Relaxed structures: Pna21 ZnCl2(010) on P42/mnm TiO2(110)

1 cell of ZnCl2(010) on 2 of TiO2(110), with [001] along [001]; the film is strained by +1.9% and −2.3% in the plane and +0.0% along its normal. The learned potential PET-MAD placed the film on the substrate, for up to three pairs of terminations. DFT then relaxed up to 6 Å on each side of the interface, with the rest of the substrate held and the rest of the film rigid, and the same atoms of each slab alone.

The interface (20 Cl, 48 O, 24 Ti and 10 Zn atoms), relaxed in r2SCAN+rVV10:
102
Lattice="5.9148 0 0 0 6.4877 0 0 0 51.2" pbc="T T F"
O 0.01 6.484 6.728
O 2.968 6.484 6.728
Ti 1.497 0.003 7.789
Ti 4.454 0.003 7.789
O 1.484 2.026 7.855
O 4.441 2.026 7.855
O 1.485 4.46 7.861
O 4.442 4.46 7.861
Ti 0.004 3.245 8.183
Ti 2.961 3.245 8.183
O 0 0.003 9.266
O 2.958 0.003 9.266
O 0 3.242 9.98
O 2.957 3.242 9.98
Ti 0.012 6.487 11.118
Ti 2.969 6.487 11.118
O 1.478 1.298 11.227
O 4.436 1.298 11.227
O 1.478 5.187 11.227
O 4.435 5.187 11.227
Ti 1.478 3.243 11.338
Ti 4.436 3.243 11.338
O 0 3.244 12.514
O 2.957 3.244 12.514
O 0 0 13.218
O 2.957 0 13.218
Ti 1.479 0 14.488
Ti 4.436 0 14.488
O 1.479 1.974 14.488
O 4.436 1.974 14.488
Ti 0 3.244 14.488
Ti 2.957 3.244 14.488
O 1.479 4.514 14.488
O 4.436 4.514 14.488
O 0 0 15.758
O 2.957 0 15.758
O 0 3.244 16.462
O 2.957 3.244 16.462
Ti 0 0 17.732
Ti 2.957 0 17.732
O 1.479 1.27 17.732
O 4.436 1.27 17.732
Ti 1.479 3.244 17.732
Ti 4.436 3.244 17.732
O 1.479 5.218 17.732
O 4.436 5.218 17.732
O 0 3.244 19.002
O 2.957 3.244 19.002
O 0 0 19.706
O 2.957 0 19.706
Ti 1.462 6.436 20.917
Ti 4.456 6.436 20.919
O 1.482 1.956 20.982
O 4.429 1.957 20.979
Ti 2.954 3.205 21.02
O 1.474 4.53 20.967
O 4.437 4.53 20.964
Ti 5.912 3.206 21.07
O 2.962 6.481 22.232
O 5.911 6.48 22.261
O 5.903 3.239 22.941
O 2.954 3.287 22.924
Ti 2.949 0 24.029
Ti 5.914 0.035 24.185
O 1.488 1.264 24.243
O 4.424 1.256 24.286
Ti 4.368 3.242 24.302
O 1.505 5.259 24.282
O 4.409 5.271 24.334
Ti 1.467 3.261 24.36
O 2.935 3.179 25.421
O 5.877 3.36 25.519
Cl 0.221 0.128 26.673
Zn 5.532 4.464 27.101
Cl 3.331 5.028 27.576
Cl 3.308 1.576 29.148
Cl 0.313 3.627 29.07
Zn 2.579 3.711 29.252
Zn 2.573 0.448 30.985
Cl 0.296 0.511 31.006
Cl 3.25 4.779 31.133
Cl 3.256 1.453 32.902
Zn 5.525 1.551 32.92
Cl 0.347 3.69 32.916
Cl 0.348 0.446 34.767
Cl 3.256 4.698 34.777
Zn 5.525 4.794 34.763
Cl 3.306 1.528 36.678
Zn 2.568 3.667 36.685
Cl 0.299 3.764 36.67
Zn 2.566 0.425 38.525
Cl 0.297 0.52 38.544
Cl 3.303 4.772 38.534
Cl 3.259 1.451 40.439
Zn 5.532 1.517 40.469
Cl 0.358 3.658 40.518
Cl 0.375 0.422 42.302
Cl 3.276 4.686 42.392
Zn 5.542 4.768 42.381
Zn 2.476 3.057 43.734
Cl 0.406 3.762 44.264
Cl 3.431 1.333 44.462

The strained slab of Pna21 ZnCl2(010) alone (20 Cl and 10 Zn atoms), relaxed in r2SCAN+rVV10:
30
Lattice="5.9148 0 0 0 6.4877 0 0 0 30.72" pbc="T T F"
Cl 0.463 0.609 6.649
Cl 3.349 4.699 6.847
Zn 5.415 5.382 7.388
Zn 2.569 3.693 8.722
Cl 0.301 3.758 8.72
Cl 3.32 1.552 8.794
Zn 2.554 0.455 10.617
Cl 3.3 4.799 10.584
Cl 0.283 0.517 10.651
Cl 3.238 1.445 12.546
Zn 5.506 1.543 12.564
Cl 0.328 3.682 12.559
Cl 0.33 0.438 14.411
Cl 3.238 4.69 14.42
Zn 5.507 4.786 14.407
Cl 3.288 1.52 16.321
Zn 2.55 3.659 16.329
Cl 0.281 3.756 16.314
Zn 2.547 0.417 18.168
Cl 0.279 0.512 18.187
Cl 3.285 4.764 18.178
Cl 3.241 1.442 20.082
Zn 5.513 1.509 20.113
Cl 0.34 3.65 20.162
Cl 0.356 0.414 21.946
Cl 3.258 4.678 22.035
Zn 5.524 4.76 22.025
Zn 2.458 3.049 23.378
Cl 0.387 3.754 23.907
Cl 3.413 1.325 24.105

The interface (20 Cl, 48 O, 24 Ti and 10 Zn atoms), relaxed in r2SCAN+rVV10:
102
Lattice="5.9148 0 0 0 6.4877 0 0 0 51.2" pbc="T T F"
O 0.01 6.484 6.858
O 2.968 6.484 6.858
Ti 1.497 0.003 7.92
Ti 4.454 0.003 7.92
O 1.484 2.026 7.986
O 4.441 2.026 7.986
O 1.485 4.46 7.992
O 4.442 4.46 7.992
Ti 0.004 3.245 8.314
Ti 2.961 3.245 8.314
O 0 0.003 9.397
O 2.958 0.003 9.397
O 0 3.242 10.111
O 2.957 3.242 10.111
Ti 0.012 6.487 11.249
Ti 2.969 6.487 11.249
O 1.478 1.298 11.358
O 4.436 1.298 11.358
O 1.478 5.187 11.357
O 4.435 5.187 11.357
Ti 1.478 3.243 11.469
Ti 4.436 3.243 11.469
O 0 3.244 12.645
O 2.957 3.244 12.645
O 0 0 13.349
O 2.957 0 13.349
Ti 1.479 0 14.619
Ti 4.436 0 14.619
O 1.479 1.974 14.619
O 4.436 1.974 14.619
Ti 0 3.244 14.619
Ti 2.957 3.244 14.619
O 1.479 4.514 14.619
O 4.436 4.514 14.619
O 0 0 15.889
O 2.957 0 15.889
O 0 3.244 16.593
O 2.957 3.244 16.593
Ti 0 0 17.863
Ti 2.957 0 17.863
O 1.479 1.27 17.863
O 4.436 1.27 17.863
Ti 1.479 3.244 17.863
Ti 4.436 3.244 17.863
O 1.479 5.218 17.863
O 4.436 5.218 17.863
O 0 3.244 19.133
O 2.957 3.244 19.133
O 0 0 19.837
O 2.957 0 19.837
Ti 1.464 0.037 21.059
Ti 4.447 0.036 21.053
O 1.491 1.956 21.114
O 4.419 1.957 21.105
Ti 5.904 3.275 21.143
O 1.459 4.53 21.101
O 4.449 4.53 21.089
Ti 2.954 3.275 21.188
O 5.914 0.026 22.399
O 2.963 6.433 22.363
O 5.883 3.209 23.053
O 2.961 3.332 23.063
Ti 2.974 6.401 24.185
Ti 0.009 0.117 24.31
O 1.541 1.245 24.335
O 4.38 1.24 24.384
Ti 1.397 3.305 24.362
O 4.469 5.244 24.441
O 1.45 5.256 24.435
Ti 4.403 3.252 24.528
O 5.91 3.277 25.547
O 2.872 3.086 25.629
Cl 0.145 0.717 26.848
Zn 2.147 1.782 26.948
Cl 3.15 6.097 27.006
Zn 2.184 4.853 28.701
Cl 2.938 2.712 28.831
Cl 5.862 4.561 28.831
Cl 5.905 1.404 30.632
Cl 2.892 5.829 30.625
Zn 5.162 5.755 30.641
Cl 2.893 2.421 32.497
Zn 5.163 2.517 32.483
Cl 5.9 4.657 32.487
Zn 2.205 1.39 34.405
Cl 5.851 1.487 34.39
Cl 2.944 5.738 34.398
Zn 2.203 4.636 36.245
Cl 2.941 2.495 36.254
Cl 5.849 4.731 36.264
Cl 5.899 1.413 38.167
Cl 2.894 5.664 38.154
Zn 5.162 5.762 38.172
Zn 5.167 2.509 40.019
Cl 5.896 4.659 40.022
Cl 2.897 2.396 40.054
Zn 2.213 1.355 41.97
Cl 5.853 1.539 41.952
Cl 2.985 5.731 42.024
Zn 1.754 4.495 43.466
Cl 2.873 2.581 43.78
Cl 5.886 5.176 44.346

The strained slab of Pna21 ZnCl2(010) alone (20 Cl and 10 Zn atoms), relaxed in r2SCAN+rVV10:
30
Lattice="5.9148 0 0 0 6.4877 0 0 0 32" pbc="T T F"
Cl 5.857 1.955 6.979
Cl 2.831 5.823 7.552
Zn 1.718 1.251 7.862
Cl 2.946 2.488 9.312
Zn 2.171 4.598 9.36
Cl 5.811 4.787 9.378
Cl 5.857 1.42 11.31
Cl 2.855 5.645 11.277
Zn 5.125 5.758 11.308
Cl 2.849 2.428 13.172
Zn 5.118 2.524 13.159
Cl 5.856 4.664 13.163
Zn 2.161 1.397 15.081
Cl 5.806 1.494 15.066
Cl 2.899 5.746 15.073
Cl 2.896 2.502 16.93
Zn 2.158 4.643 16.921
Cl 5.804 4.738 16.939
Cl 5.854 1.42 18.843
Cl 2.849 5.671 18.829
Zn 5.117 5.769 18.848
Cl 2.853 2.403 20.729
Zn 5.122 2.517 20.695
Cl 5.852 4.666 20.698
Zn 2.169 1.362 22.646
Cl 5.808 1.546 22.627
Cl 2.941 5.739 22.7
Zn 1.71 4.502 24.142
Cl 2.829 2.588 24.456
Cl 5.841 5.184 25.021
